Relaxed surfaces of MoPt3 (Pm-3m)

Miller indices refer to the conventional cell with roughly a = 3.9 Å. A slab's termination, or an adsorbate's site, needn't be the most stable one. Unless it was free, the lattice is the bulk crystal's, which may come from another functional.

A (111) slab (4 Mo and 12 Pt atoms, net moment 3.8 μB), relaxed in RPBE:
16
Lattice="5.6483 0 0 2.8241 4.8916 0 0 0 21.4977" pbc="T T F"
Pt 4.258 2.458 7.299
Pt 7.039 2.458 7.299
Pt 5.648 4.867 7.299
Mo 0 0 7.354
Mo 5.648 3.261 9.427
Pt 1.41 0.814 9.625
Pt 4.238 0.814 9.625
Pt 2.824 3.263 9.625
Pt 5.648 1.629 11.873
Pt 4.235 4.077 11.873
Pt 7.062 4.077 11.873
Mo 2.824 1.631 12.071
Mo 0 0 14.144
Pt 2.824 0.025 14.199
Pt 1.433 2.433 14.199
Pt 4.215 2.433 14.199

A (111) slab with H added as an adsorbate (1 H, 12 Mo and 36 Pt atoms, net moment 11.5 μB), relaxed in RPBE with the first 24 atoms held:
49
Lattice="8.4724 4.8916 0 0 9.7831 0 0 0 21.4977" pbc="T T F"
Pt 1.391 2.458 6.049
Pt 4.258 2.458 6.049
Pt 0 4.867 6.049
Pt 5.648 4.867 6.049
Pt 1.433 7.35 6.049
Pt 4.215 7.35 6.049
Pt 7.082 7.35 6.049
Pt 2.824 9.758 6.049
Pt 7.039 12.241 6.049
Mo 0 0 6.104
Mo 2.824 4.892 6.104
Mo 5.648 9.783 6.104
Mo 0 3.261 8.177
Mo 5.648 3.261 8.177
Mo 2.824 8.153 8.177
Pt 1.41 0.814 8.375
Pt 2.824 3.263 8.375
Pt 1.414 5.706 8.375
Pt 4.235 5.706 8.375
Pt 7.062 5.706 8.375
Pt 0 8.155 8.375
Pt 5.648 8.155 8.375
Pt 4.238 10.597 8.375
Pt 7.059 10.597 8.375
Pt 0 1.625 10.612
Pt 1.418 4.066 10.617
Pt 4.241 4.069 10.615
Pt 2.811 6.512 10.641
Pt 1.405 8.96 10.627
Pt 4.232 8.96 10.615
Pt 7.055 8.958 10.617
Pt 5.662 11.403 10.641
Pt 7.067 13.852 10.627
Mo 0 6.504 10.801
Mo 5.65 6.509 10.809
Mo 2.823 11.401 10.809
Mo 0 0.048 12.909
Pt 1.436 2.419 12.946
Pt 4.205 2.435 12.945
Pt 0 4.875 12.922
Mo 2.828 4.871 12.891
Pt 5.632 4.911 12.944
Pt 4.267 7.326 12.945
Pt 7.036 7.311 12.946
Pt 2.84 9.803 12.944
Mo 5.644 9.763 12.891
Pt 1.43 7.295 12.969
Pt 7.042 12.187 12.969
H 0 7.84 13.954

A (111) slab with H added as an adsorbate (1 H, 12 Mo and 36 Pt atoms, net moment 11.9 μB), relaxed in RPBE with the first 24 atoms held:
49
Lattice="8.4724 4.8916 0 0 9.7831 0 0 0 21.4977" pbc="T T F"
Pt 1.391 2.458 6.049
Pt 4.258 2.458 6.049
Pt 0 4.867 6.049
Pt 5.648 4.867 6.049
Pt 1.433 7.35 6.049
Pt 4.215 7.35 6.049
Pt 7.082 7.35 6.049
Pt 2.824 9.758 6.049
Pt 7.039 12.241 6.049
Mo 0 0 6.104
Mo 2.824 4.892 6.104
Mo 5.648 9.783 6.104
Mo 0 3.261 8.177
Mo 5.648 3.261 8.177
Mo 2.824 8.153 8.177
Pt 1.41 0.814 8.375
Pt 2.824 3.263 8.375
Pt 1.414 5.706 8.375
Pt 4.235 5.706 8.375
Pt 7.062 5.706 8.375
Pt 0 8.155 8.375
Pt 5.648 8.155 8.375
Pt 4.238 10.597 8.375
Pt 7.059 10.597 8.375
Pt 1.393 4.07 10.607
Pt 7.037 4.063 10.607
Pt 2.817 6.506 10.62
Pt 8.452 6.51 10.626
Pt 1.391 8.957 10.626
Pt 4.221 8.954 10.607
Pt 7.043 8.97 10.62
Pt 4.203 4.045 10.658
Pt 5.605 11.401 10.658
Mo 2.798 1.616 10.792
Mo 5.636 6.52 10.815
Mo 8.464 11.404 10.815
Pt 1.421 2.431 12.922
Pt 0.005 4.912 12.949
Mo 2.802 4.905 12.896
Pt 5.66 4.924 12.942
Mo 8.47 4.89 12.885
Pt 4.256 7.331 12.949
Pt 2.816 9.798 12.922
Mo 5.649 9.757 12.896
Pt 7.094 12.223 12.942
Pt 4.271 2.466 13.037
Pt 1.392 7.319 12.951
Pt 7.034 7.329 12.951
H 4.123 2.38 14.605

A (111) slab with H added as an adsorbate (1 H, 12 Mo and 36 Pt atoms, net moment 11.6 μB), relaxed in RPBE with the first 24 atoms held:
49
Lattice="8.4724 4.8916 0 0 9.7831 0 0 0 21.4977" pbc="T T F"
Pt 1.391 2.458 6.049
Pt 4.258 2.458 6.049
Pt 0 4.867 6.049
Pt 5.648 4.867 6.049
Pt 1.433 7.35 6.049
Pt 4.215 7.35 6.049
Pt 7.082 7.35 6.049
Pt 2.824 9.758 6.049
Pt 7.039 12.241 6.049
Mo 0 0 6.104
Mo 2.824 4.892 6.104
Mo 5.648 9.783 6.104
Mo 0 3.261 8.177
Mo 5.648 3.261 8.177
Mo 2.824 8.153 8.177
Pt 1.41 0.814 8.375
Pt 2.824 3.263 8.375
Pt 1.414 5.706 8.375
Pt 4.235 5.706 8.375
Pt 7.062 5.706 8.375
Pt 0 8.155 8.375
Pt 5.648 8.155 8.375
Pt 4.238 10.597 8.375
Pt 7.059 10.597 8.375
Pt 1.41 4.074 10.615
Pt 4.234 4.063 10.629
Pt 2.829 6.517 10.622
Pt 8.468 6.517 10.622
Pt 1.414 8.965 10.615
Pt 4.235 8.968 10.613
Pt 7.061 8.968 10.613
Pt 5.648 11.398 10.635
Pt 7.062 13.846 10.629
Mo 2.82 1.633 10.813
Mo 0.004 6.524 10.813
Mo 5.648 6.533 10.812
Mo 0.004 0.002 12.891
Pt 1.427 2.433 12.945
Pt 0.015 4.915 12.937
Mo 2.82 4.894 12.891
Pt 5.648 4.949 12.937
Pt 1.397 7.325 12.945
Pt 4.254 7.345 12.949
Pt 7.042 7.345 12.949
Mo 5.648 9.745 12.919
Pt 2.809 9.806 12.937
Pt 4.196 2.482 12.99
Pt 7.101 12.265 12.99
H 5.648 11.51 13.925

A (111) slab with O added as an adsorbate (12 Mo, 1 O and 36 Pt atoms, net moment 8.9 μB), relaxed in RPBE with the first 24 atoms held:
49
Lattice="8.4724 4.8916 0 0 9.7831 0 0 0 21.4977" pbc="T T F"
Pt 1.391 2.458 6.049
Pt 4.258 2.458 6.049
Pt 0 4.867 6.049
Pt 5.648 4.867 6.049
Pt 1.433 7.35 6.049
Pt 4.215 7.35 6.049
Pt 7.082 7.35 6.049
Pt 2.824 9.758 6.049
Pt 7.039 12.241 6.049
Mo 0 0 6.104
Mo 2.824 4.892 6.104
Mo 5.648 9.783 6.104
Mo 0 3.261 8.177
Mo 5.648 3.261 8.177
Mo 2.824 8.153 8.177
Pt 1.41 0.814 8.375
Pt 2.824 3.263 8.375
Pt 1.414 5.706 8.375
Pt 4.235 5.706 8.375
Pt 7.062 5.706 8.375
Pt 0 8.155 8.375
Pt 5.648 8.155 8.375
Pt 4.238 10.597 8.375
Pt 7.059 10.597 8.375
Pt 0.001 1.62 10.63
Pt 1.386 4.062 10.572
Pt 4.263 4.061 10.571
Pt 7.07 4.082 10.631
Pt 2.825 6.552 10.572
Pt 1.403 8.973 10.63
Pt 4.245 8.973 10.63
Pt 7.051 8.972 10.63
Pt 5.649 11.403 10.63
Mo 2.824 1.659 10.807
Mo 0.025 6.508 10.809
Mo 5.624 6.508 10.807
Pt 1.442 2.464 12.933
Pt 4.206 2.464 12.933
Pt 0.029 4.909 12.933
Pt 5.616 4.908 12.933
Pt 1.413 7.303 12.933
Pt 4.237 7.304 12.933
Pt 7.028 7.316 12.932
Mo 0.001 9.782 12.881
Pt 2.825 9.822 12.932
Mo 5.65 9.783 12.881
Pt 7.094 12.21 12.932
Mo 2.823 4.892 13.609
O 2.82 4.894 15.273

A (111) slab (12 Mo and 36 Pt atoms, net moment 10.6 μB), relaxed in RPBE with the first 24 atoms held:
48
Lattice="8.4724 4.8916 0 0 9.7831 0 0 0 21.4977" pbc="T T F"
Pt 1.391 2.458 6.049
Pt 4.258 2.458 6.049
Pt 0 4.867 6.049
Pt 5.648 4.867 6.049
Pt 1.433 7.35 6.049
Pt 4.215 7.35 6.049
Pt 7.082 7.35 6.049
Pt 2.824 9.758 6.049
Pt 7.039 12.241 6.049
Mo 0 0 6.104
Mo 2.824 4.892 6.104
Mo 5.648 9.783 6.104
Mo 0 3.261 8.177
Mo 5.648 3.261 8.177
Mo 2.824 8.153 8.177
Pt 1.41 0.814 8.375
Pt 2.824 3.263 8.375
Pt 1.414 5.706 8.375
Pt 4.235 5.706 8.375
Pt 7.062 5.706 8.375
Pt 0 8.155 8.375
Pt 5.648 8.155 8.375
Pt 4.238 10.597 8.375
Pt 7.059 10.597 8.375
Pt -0.001 1.628 10.626
Pt 1.412 4.077 10.625
Pt 4.235 4.076 10.625
Pt 2.825 6.521 10.625
Pt 1.411 8.97 10.626
Pt 4.237 8.971 10.626
Pt 7.058 8.967 10.626
Pt 5.65 11.412 10.626
Pt 7.063 13.86 10.626
Mo 2.824 1.632 10.821
Mo 0.002 6.521 10.821
Mo 5.647 6.521 10.821
Mo 0 0 12.888
Mo 2.824 4.892 12.892
Mo 5.648 9.783 12.888
Pt 1.434 2.433 12.95
Pt 5.649 4.917 12.951
Pt 1.39 7.326 12.95
Pt 4.26 7.327 12.951
Pt 7.041 7.325 12.951
Pt 2.823 9.807 12.951
Pt 8.47 9.808 12.95
Pt 4.216 12.214 12.95
Pt 7.081 12.218 12.951
